Relaxed structures: R-3m Ba3As2O8(01-12) on R-3m RbErS2(10-14)

3 cells of Ba3As2O8(01-12) on 4 of RbErS2(10-14), with [01-1-1] along [1-210]; the film is strained by +3.2% and +2.4% in the plane and −1.6% along its normal. The learned potential PET-MAD placed the film on the substrate, for up to three pairs of terminations. DFT then relaxed up to 6 Å on each side of the interface, with the rest of the substrate held and the rest of the film rigid, and the same atoms of each slab alone.

The interface (24 As, 36 Ba, 28 Er, 96 O, 28 Rb and 56 S atoms), relaxed in r2SCAN+rVV10:
268
Lattice="7.9986 0 0 0 17.8001 0 0 0 51.2" pbc="T T F"
S 2.002 0.622 6.636
S 6.001 0.622 6.636
Rb 0.006 6.866 6.588
Rb 4.005 6.866 6.588
S 2.002 9.522 6.636
S 6.001 9.522 6.636
Rb 0.006 15.766 6.588
Rb 4.005 15.766 6.588
Er 0 2.354 7.08
Er 3.999 2.354 7.08
S 2.001 4.267 7.067
S 6 4.267 7.067
Er 0 11.254 7.08
Er 3.999 11.254 7.08
S 2.001 13.167 7.067
S 6 13.167 7.067
S 0.001 2.446 9.725
S 4 2.446 9.725
S 0.001 11.346 9.725
S 4 11.346 9.725
Er 1.999 4.362 9.831
Er 5.998 4.362 9.831
Rb 2.002 8.732 9.819
Rb 6.001 8.732 9.819
Er 1.999 13.262 9.831
Er 5.998 13.262 9.831
Rb 2.002 17.632 9.819
Rb 6.001 17.632 9.819
S 0 6.201 10.041
S 3.999 6.201 10.041
S 0 15.101 10.041
S 3.999 15.101 10.041
S 2 4.314 12.617
S 5.999 4.314 12.617
S 2 13.214 12.617
S 5.999 13.214 12.617
Rb 0 1.712 12.847
Rb 3.999 1.712 12.847
Er 0 6.162 12.847
Er 3.999 6.162 12.847
Rb 0 10.612 12.847
Rb 3.999 10.612 12.847
Er 0 15.062 12.847
Er 3.999 15.062 12.847
S 2 8.009 13.075
S 5.999 8.009 13.075
S 2 16.91 13.075
S 5.999 16.91 13.075
S 0 6.111 15.578
S 3.999 6.111 15.578
S 0 15.011 15.578
S 3.999 15.011 15.578
Rb 2 3.509 15.807
Rb 5.999 3.509 15.807
Er 2 7.959 15.807
Er 5.999 7.959 15.807
Rb 2 12.409 15.807
Rb 5.999 12.409 15.807
Er 2 16.859 15.807
Er 5.999 16.859 15.807
S 0 0.906 16.036
S 3.999 0.906 16.036
S 0 9.807 16.036
S 3.999 9.807 16.036
S 2 7.908 18.539
S 5.999 7.908 18.539
S 2 16.808 18.539
S 5.999 16.808 18.539
Er 0 0.856 18.768
Er 3.999 0.856 18.768
Rb 0 5.306 18.768
Rb 3.999 5.306 18.768
Er 0 9.756 18.768
Er 3.999 9.756 18.768
Rb 0 14.206 18.768
Rb 3.999 14.206 18.768
S 2 2.704 18.997
S 5.999 2.704 18.997
S 2 11.604 18.997
S 5.999 11.604 18.997
S 4.012 0.804 21.384
S 7.99 0.78 21.47
S 4.005 9.739 21.533
Er 1.966 2.643 21.649
S 7.991 9.725 21.591
Er 6.043 2.639 21.697
Rb 1.94 16.023 21.662
Rb 1.98 7.061 21.803
Er 1.987 11.572 21.824
Er 6.009 11.574 21.806
Rb 6.068 16.026 21.789
S 4.008 4.457 21.94
Rb 6.032 7.055 21.882
S 0.002 4.484 22.004
S 4.005 13.438 21.991
S 7.987 13.392 22.122
Rb 4.044 0.08 24.223
S 1.968 2.355 24.24
S 6.035 2.442 24.399
Er 3.948 4.086 24.612
Rb 4.036 8.71 24.567
S 2.065 11.632 24.631
Er 3.919 13.653 24.681
Er 0.077 4.222 24.823
S 5.939 11.678 24.77
S 1.96 15.484 24.814
Er 0.025 13.539 24.939
S 2.058 6.048 24.979
Rb 0.061 8.84 25.073
Rb 0.015 0.164 25.212
S 5.955 15.371 25.17
S 6.014 5.946 25.255
O 3.412 3.407 26.735
O 0.614 3.537 26.933
O 3.413 13.815 26.961
O 3.201 8.628 27.116
O 0.584 13.463 27.131
Ba 3.906 16.695 27.278
Ba 4.114 11.186 27.392
Ba 3.951 5.945 27.497
As 2.055 2.903 27.63
O 0.445 8.889 27.762
O 1.938 1.226 27.915
As 2.006 13.941 27.922
As 2.001 8.607 28.302
O 1.935 15.512 28.599
O 5.466 0.941 28.864
Ba 7.888 5.401 28.919
O 5.604 12.834 29.041
O 5.557 15.751 28.994
O 2.17 3.754 29.122
O 5.584 3.905 29.061
O 5.713 6.966 29.119
O 5.619 9.833 29.062
Ba 7.909 11.272 29.12
O 2.106 7.126 29.165
O 2.228 12.846 29.198
Ba 7.785 17.323 29.175
O 2.362 9.881 29.379
As 5.716 2.377 29.765
As 5.763 14.295 29.868
As 5.822 8.421 29.977
O 7.281 2.221 30.444
O 7.29 14.393 30.6
O 7.282 8.503 30.823
Ba 4.094 5.397 30.936
Ba 4.042 11.334 30.943
O 4.534 2.312 31.013
O 4.526 14.366 31.045
Ba 4.103 17.292 30.989
O 4.541 8.368 31.1
O 1.175 5.359 31.434
O 1.197 17.283 31.425
Ba 1.696 2.559 31.502
O 1.214 11.373 31.484
Ba 1.731 14.228 31.555
Ba 1.763 8.38 31.667
O 6.477 11.417 31.913
O 6.486 17.295 31.882
O 6.454 5.405 31.953
As 7.989 5.419 32.649
As 7.989 11.352 32.649
As 7.989 17.286 32.649
O 3.521 0.851 33.313
O 3.469 4.02 33.327
O 3.521 6.785 33.313
O 3.469 9.954 33.327
O 3.521 12.718 33.313
O 3.469 15.887 33.327
Ba 5.821 2.443 33.479
Ba 5.821 8.376 33.479
Ba 5.821 14.31 33.479
O 0.179 0.871 33.637
O 0.118 4.04 33.648
O 0.179 6.804 33.637
O 0.118 9.973 33.648
O 0.179 12.738 33.637
O 0.118 15.907 33.648
As 3.649 5.407 34.314
As 3.649 11.341 34.314
As 3.649 17.274 34.314
O 5.154 5.469 35.09
O 5.154 11.402 35.09
O 5.154 17.336 35.09
Ba 1.879 2.452 35.322
Ba 1.879 8.386 35.322
Ba 1.879 14.319 35.322
O 2.424 5.366 35.493
O 2.424 11.299 35.493
O 2.424 17.233 35.493
O 7.043 2.493 35.905
O 7.043 8.426 35.905
O 7.043 14.359 35.905
Ba 7.588 5.406 36.078
Ba 7.588 11.34 36.078
Ba 7.588 17.273 36.078
O 4.31 2.404 36.319
O 4.31 8.338 36.319
O 4.31 14.271 36.319
As 5.82 2.452 37.086
As 5.82 8.386 37.086
As 5.82 14.319 37.086
O 1.299 1.054 37.764
O 1.351 3.818 37.751
O 1.299 6.987 37.764
O 1.351 9.752 37.751
O 1.299 12.92 37.764
O 1.351 15.685 37.751
Ba 3.651 5.409 37.916
Ba 3.651 11.343 37.916
Ba 3.651 17.276 37.916
O 5.947 1.073 38.085
O 6.008 3.837 38.074
O 5.947 7.007 38.085
O 6.008 9.771 38.074
O 5.947 12.94 38.085
O 6.008 15.704 38.074
As 1.479 2.441 38.751
As 1.479 8.374 38.751
As 1.479 14.307 38.751
O 2.987 2.425 39.507
O 2.987 8.358 39.507
O 2.987 14.291 39.507
O 0.261 2.469 39.939
Ba 7.717 5.381 39.867
O 0.261 8.402 39.939
Ba 7.717 11.314 39.867
O 0.261 14.336 39.939
Ba 7.717 17.248 39.867
Ba 5.397 2.404 40.432
O 4.907 5.367 40.379
Ba 5.397 8.338 40.432
O 4.907 11.3 40.379
Ba 5.397 14.271 40.432
O 4.907 17.233 40.379
O 2.18 5.482 40.825
O 2.18 11.415 40.825
O 2.18 17.348 40.825
As 3.699 5.448 41.589
As 3.699 11.381 41.589
As 3.699 17.315 41.589
O 6.975 1.039 42.232
O 6.975 6.973 42.232
O 6.975 12.906 42.232
Ba 1.58 2.312 42.27
Ba 1.58 8.245 42.27
Ba 1.58 14.178 42.27
O 3.914 0.98 42.424
O 7.416 4.199 42.421
O 3.914 6.913 42.424
O 7.416 10.132 42.421
O 3.914 12.847 42.424
O 7.416 16.065 42.421
O 3.853 3.992 42.477
O 3.853 9.925 42.477
O 3.853 15.859 42.477
As 7.392 5.687 43.327
As 7.392 11.62 43.327
As 7.392 17.553 43.327
O 0.905 0.223 43.861
Ba 5.608 2.817 43.938
O 0.905 6.157 43.861
Ba 5.608 8.75 43.938
O 0.905 12.09 43.861
Ba 5.608 14.684 43.938
O 6.192 5.445 44.485
O 6.192 11.379 44.485
O 6.192 17.312 44.485

The strained slab of R-3m Ba3As2O8(01-12) alone (24 As, 36 Ba and 96 O atoms), relaxed in r2SCAN+rVV10:
156
Lattice="7.9986 0 0 0 17.8001 0 0 0 30.72" pbc="T T F"
O 3.223 2.868 6.565
O 3.222 8.806 6.562
O 3.226 14.726 6.567
Ba 3.933 5.407 7.14
Ba 3.933 11.344 7.14
Ba 3.936 17.27 7.141
O 0.492 3.111 7.293
O 0.492 9.051 7.289
O 0.494 14.979 7.292
As 2.047 2.708 7.756
As 2.045 8.645 7.753
As 2.047 14.573 7.757
O 2.149 1.149 8.498
O 2.145 7.083 8.492
O 2.146 13.016 8.503
O 5.605 0.979 8.608
O 5.604 6.913 8.607
O 5.605 12.847 8.608
O 5.551 3.902 8.674
O 5.55 9.836 8.674
O 5.552 15.769 8.674
Ba 7.901 5.276 8.834
Ba 7.899 11.21 8.836
Ba 7.901 17.143 8.835
O 2.422 3.921 8.957
O 2.421 9.854 8.958
O 2.423 15.788 8.957
As 5.765 2.424 9.499
As 5.764 8.358 9.499
As 5.766 14.292 9.5
O 7.28 2.472 10.27
O 7.279 8.405 10.269
O 7.28 14.34 10.27
O 4.558 2.362 10.709
Ba 4.073 5.379 10.654
O 4.557 8.294 10.709
Ba 4.072 11.313 10.653
O 4.558 14.23 10.71
Ba 4.072 17.248 10.654
Ba 1.756 2.42 11.22
O 1.218 5.408 11.156
Ba 1.756 8.354 11.218
O 1.218 11.341 11.157
Ba 1.756 14.286 11.22
O 1.218 17.275 11.157
O 6.49 5.42 11.577
O 6.49 11.354 11.577
O 6.49 17.287 11.577
As 7.994 5.408 12.337
As 7.994 11.342 12.337
As 7.994 17.275 12.337
O 3.525 0.841 13.001
O 3.473 4.01 13.014
O 3.525 6.774 13.001
O 3.473 9.943 13.014
O 3.525 12.708 13.001
O 3.473 15.877 13.014
Ba 5.825 2.432 13.166
Ba 5.825 8.366 13.166
Ba 5.825 14.299 13.166
O 0.184 0.86 13.325
O 0.122 4.029 13.336
O 0.184 6.793 13.325
O 0.122 9.963 13.336
O 0.184 12.727 13.325
O 0.122 15.896 13.336
As 3.653 5.397 14.001
As 3.653 11.33 14.001
As 3.653 17.264 14.001
O 5.158 5.459 14.777
O 5.158 11.392 14.777
O 5.158 17.325 14.777
Ba 1.883 2.442 15.01
Ba 1.883 8.375 15.01
Ba 1.883 14.309 15.01
O 2.428 5.355 15.18
O 2.428 11.289 15.18
O 2.428 17.222 15.18
O 7.048 2.482 15.592
O 7.048 8.415 15.592
O 7.048 14.349 15.592
Ba 7.593 5.396 15.766
Ba 7.593 11.329 15.766
Ba 7.593 17.262 15.766
O 4.315 2.394 16.006
O 4.315 8.327 16.006
O 4.315 14.261 16.006
As 5.824 2.442 16.774
As 5.824 8.375 16.774
As 5.824 14.308 16.774
O 1.355 3.808 17.438
O 1.355 9.741 17.438
O 1.355 15.674 17.438
O 1.304 1.043 17.451
O 1.304 6.976 17.451
O 1.304 12.91 17.451
Ba 3.656 5.399 17.603
Ba 3.656 11.332 17.603
Ba 3.656 17.266 17.603
O 5.951 1.063 17.773
O 6.012 3.827 17.762
O 5.951 6.996 17.773
O 6.012 9.76 17.762
O 5.951 12.929 17.773
O 6.012 15.694 17.762
As 1.484 2.43 18.438
As 1.484 8.363 18.438
As 1.484 14.297 18.438
O 2.992 2.414 19.195
O 2.992 8.347 19.195
O 2.992 14.281 19.195
O 0.266 2.458 19.626
Ba 7.721 5.37 19.554
O 0.266 8.392 19.626
Ba 7.721 11.304 19.554
O 0.266 14.325 19.626
Ba 7.721 17.237 19.554
Ba 5.401 2.394 20.119
O 4.912 5.356 20.066
Ba 5.401 8.327 20.119
O 4.912 11.289 20.066
Ba 5.401 14.26 20.119
O 4.912 17.223 20.066
O 2.184 5.471 20.513
O 2.184 11.404 20.513
O 2.184 17.338 20.513
As 3.703 5.437 21.276
As 3.703 11.371 21.276
As 3.703 17.304 21.276
O 6.979 1.029 21.919
O 6.979 6.962 21.919
O 6.979 12.895 21.919
Ba 1.585 2.301 21.958
Ba 1.585 8.234 21.958
Ba 1.585 14.168 21.958
O 3.919 0.969 22.111
O 7.42 4.188 22.108
O 3.919 6.903 22.111
O 7.42 10.121 22.108
O 3.919 12.836 22.111
O 7.42 16.055 22.108
O 3.857 3.982 22.165
O 3.857 9.915 22.165
O 3.857 15.848 22.165
As 7.396 5.676 23.014
As 7.396 11.61 23.014
As 7.396 17.543 23.014
O 0.909 0.213 23.548
O 0.909 6.146 23.548
O 0.909 12.08 23.548
Ba 5.613 2.806 23.625
Ba 5.613 8.74 23.625
Ba 5.613 14.673 23.625
O 6.197 5.435 24.172
O 6.197 11.368 24.172
O 6.197 17.301 24.172
